Relaxed structures: Zn0.375Cd0.625Se/Hg0.1875Zn0.6875Cd0.125S0.375Se0.625 on InP(001)

Each layer is strained to the substrate's lattice, and an alloy is one quasirandom cell.

Bulk Hg0.1875Zn0.6875Cd0.125S0.375Se0.625, strained in its (001) plane (2 Cd, 3 Hg, 6 S, 10 Se and 11 Zn atoms), relaxed in r2SCAN+rVV10:
32
Lattice="8.3226 0 0 0 8.3226 0 0 0 10.865" pbc="T T T"
Zn 0.067 0.032 0.637
Zn 0.064 4.136 0.557
Zn 4.077 4.071 0.606
Hg 4.084 0.095 0.703
Se 6.254 4.117 1.763
S 6.396 0.034 1.863
Se 2.039 4.125 2.013
S 1.921 0.025 2.117
Zn 2.013 6.278 3.309
Hg 6.299 6.253 3.314
Zn 1.972 2.039 3.374
Cd 6.364 2.053 3.384
Se 4.053 2.175 4.663
Se 4.036 6.137 4.703
S 0.136 2.074 4.827
Se 0.118 6.255 4.874
Zn 0.073 0.099 6.119
Zn 0.042 4.071 6.095
Zn 4.085 4.133 6.13
Hg 4.12 0.009 6.185
Se 6.248 4.036 7.377
Se 6.392 0.128 7.532
Se 2.041 4.147 7.533
Se 1.949 0.019 7.679
Zn 2.048 2.121 8.949
Zn 6.291 2.125 8.945
Zn 1.971 6.209 8.902
Cd 6.358 6.199 8.889
S 4.152 2.193 10.076
S 0.026 2.085 10.212
Se 4.049 6.147 10.18
S 0.133 6.249 10.328

A superlattice of the two layers (18 Cd, 5 Hg, 9 S, 39 Se and 25 Zn atoms), relaxed in r2SCAN:
96
Lattice="8.3226 0 0 0 8.3226 0 0 0 34.3527" pbc="T T T"
Zn 0.056 0.113 0.798
Cd 0.053 4.078 0.813
Cd 4.123 4.11 0.802
Cd 4.137 0.046 0.876
Se 6.389 0.138 2.248
Se 1.957 0.136 2.344
Se 6.247 4.043 2.362
Se 2.092 4.044 2.464
Cd 6.308 6.289 3.744
Zn 6.287 2.053 3.803
Cd 2.039 6.29 3.816
Zn 2.049 2.05 3.869
Se 4.185 1.959 5.132
Se 8.313 2.086 5.26
Se 4.194 6.348 5.296
Se 8.311 6.24 5.433
Zn 0.005 0.039 6.672
Zn 4.185 0.033 6.662
Cd 4.172 4.108 6.683
Zn 8.32 4.125 6.688
Se 2.095 0.019 7.989
Se 6.253 0.018 8.004
Se 1.965 4.165 8.135
Se 6.366 4.164 8.147
Cd 2.033 2.038 9.672
Cd 6.293 2.038 9.675
Cd 2.037 6.307 9.683
Cd 6.291 6.305 9.686
Se 4.164 2.085 11.187
Se 4.165 6.245 11.242
Se 8.321 1.947 11.332
Se -0.001 6.391 11.38
Cd 4.172 0.034 12.817
Cd 4.178 4.134 12.82
Cd 8.308 4.147 12.768
Zn 8.302 0.037 12.858
Se 1.978 0.109 14.285
Se 6.335 0.103 14.334
Se 2.061 4.056 14.37
Se 6.264 4.058 14.418
Zn 2.035 2.056 15.777
Zn 6.289 2.057 15.835
Cd 2.044 6.271 15.778
Cd 6.274 6.267 15.854
Se 4.132 2.149 17.097
Se 0.029 2.027 17.23
Se 4.128 6.156 17.349
Se 0.03 6.281 17.443
Zn 0.032 4.106 18.579
Zn 4.074 4.082 18.621
Zn 0.026 0.041 18.756
Hg 4.068 0.084 18.764
Se 6.236 4.072 19.815
S 6.363 0.039 19.973
Se 2.027 4.12 20.033
S 1.914 0.019 20.187
Zn 1.972 2.045 21.424
Hg 6.298 6.216 21.355
Zn 2.004 6.264 21.367
Cd 6.341 2.054 21.485
Se 4.029 2.171 22.743
Se 4.032 6.123 22.753
S 0.139 2.072 22.887
Se 0.111 6.25 22.929
Zn 0.046 4.07 24.147
Zn 0.076 0.096 24.184
Zn 4.08 4.133 24.191
Hg 4.12 8.309 24.241
Se 6.25 4.034 25.424
Se 6.39 0.129 25.594
Se 2.039 4.147 25.589
Se 1.95 0.018 25.745
Cd 6.356 6.19 26.94
Zn 2.049 2.127 27.007
Zn 6.288 2.134 26.999
Zn 1.97 6.202 26.959
S 4.153 2.211 28.141
Se 4.048 6.124 28.235
S 0.024 2.1 28.269
S 0.131 6.235 28.376
Zn 0.066 0.028 29.523
Zn 0.07 4.14 29.502
Hg 4.084 0.086 29.587
Zn 4.077 4.072 29.563
S 6.398 0.018 30.731
Se 6.26 4.13 30.725
S 1.918 0.023 30.984
Se 2.036 4.131 30.983
Zn 2.019 6.323 32.233
Hg 6.297 6.285 32.25
Zn 1.96 1.995 32.288
Cd 6.376 2.012 32.271
Se 4.066 2.046 33.54
Se 4.032 6.268 33.643
S 0.124 1.969 33.734
Se 0.128 6.36 33.811
